Relaxed crystal structures

VMoP2 (P-6m2), relaxed in r2SCAN:
{"group": "P-6m2", "cell": {"a": 3.186, "c": 6.304}, "sites": [["V", "1a", 0, 0, 0], ["Mo", "1b", 0, 0, 0.5], ["P", "2h", "1/3", "2/3", 0.2426]]}

MoTcP2 (P63/mmc), relaxed in r2SCAN:
{"group": "P6_3/mmc", "cell": {"a": 3.26, "c": 12.354}, "sites": [["Tc", "2a", 0, 0, 0], ["Mo", "2b", 0, 0, 0.25], ["P", "4f", "1/3", "2/3", 0.1248]]}

MoTcP2 (Pmn21), relaxed in r2SCAN:
{"group": "Pmn2_1", "cell": {"a": 3.155, "b": 5.736, "c": 6.213}, "sites": [["Mo", "2a", 0, 0.7645, 0.192], ["Tc", "2a", 0, 0.2634, 0.3048], ["P", "2a", 0, 0.9379, 0.5637], ["P", "2a", 0, 0.4424, 0.9346]]}

MoP (Pnma), relaxed in r2SCAN:
{"group": "Pnma", "cell": {"a": 5.726, "b": 3.253, "c": 6.241}, "sites": [["Mo", "4c", 0.0129, 0.25, 0.1886], ["P", "4c", 0.1866, 0.25, 0.5666]]}

MoCrP2 (P-6m2), relaxed in r2SCAN:
{"group": "P-6m2", "cell": {"a": 3.248, "c": 6.174}, "sites": [["Cr", "1a", 0, 0, 0], ["Mo", "1b", 0, 0, 0.5], ["P", "2h", "1/3", "2/3", 0.2444]]}

MoCrP2 (P-6m2), no spin, relaxed in r2SCAN:
{"group": "P-6m2", "cell": {"a": 3.163, "c": 6.139}, "sites": [["Cr", "1a", 0, 0, 0], ["Mo", "1b", 0, 0, 0.5], ["P", "2h", "1/3", "2/3", 0.2347]]}

MoTcP2 (P-6m2), relaxed in r2SCAN:
{"group": "P-6m2", "cell": {"a": 3.262, "c": 6.146}, "sites": [["Tc", "1a", 0, 0, 0], ["Mo", "1b", 0, 0, 0.5], ["P", "2h", "1/3", "2/3", 0.2457]]}

MoTcP2 (Pmm2), relaxed in r2SCAN:
{"group": "Pmm2", "cell": {"a": 3.28, "b": 3.09, "c": 5.589}, "sites": [["Mo", "1a", 0, 0, 0], ["Tc", "1c", 0.5, 0, 0.5021], ["P", "1b", 0, 0.5, 0.3364], ["P", "1d", 0.5, 0.5, 0.8354]]}

MoTcP2 (P-6m2), relaxed in r2SCAN:
{"group": "P-6m2", "cell": {"a": 3.265, "c": 12.28}, "sites": [["Tc", "2g", 0, 0, 0.1203], ["Mo", "2g", 0, 0, 0.3708], ["P", "1c", "1/3", "2/3", 0], ["P", "2h", "1/3", "2/3", 0.2455], ["P", "1d", "1/3", "2/3", 0.5]]}

MoTcP2 (P-6m2), relaxed in PBEsol:
{"group": "P-6m2", "cell": {"a": 3.24, "c": 12.248}, "sites": [["Tc", "2g", 0, 0, 0.1206], ["Mo", "2g", 0, 0, 0.371], ["P", "1c", "1/3", "2/3", 0], ["P", "2h", "1/3", "2/3", 0.2455], ["P", "1d", "1/3", "2/3", 0.5]]}

NbTcP2 (P-6m2), relaxed in r2SCAN:
{"group": "P-6m2", "cell": {"a": 3.283, "c": 6.359}, "sites": [["Tc", "1a", 0, 0, 0], ["Nb", "1b", 0, 0, 0.5], ["P", "2h", "1/3", "2/3", 0.2383]]}
